Relaxed crystal structures

NdRhO3 (Pnma), relaxed in r2SCAN:
{"group": "Pnma", "cell": {"a": 5.825, "b": 7.792, "c": 5.367}, "sites": [["Nd", "4c", 0.0759, 0.25, 0.4755], ["Rh", "4a", 0, 0, 0], ["O", "4c", 0.4667, 0.25, 0.6086], ["O", "8d", 0.1965, 0.5525, 0.6859]]}
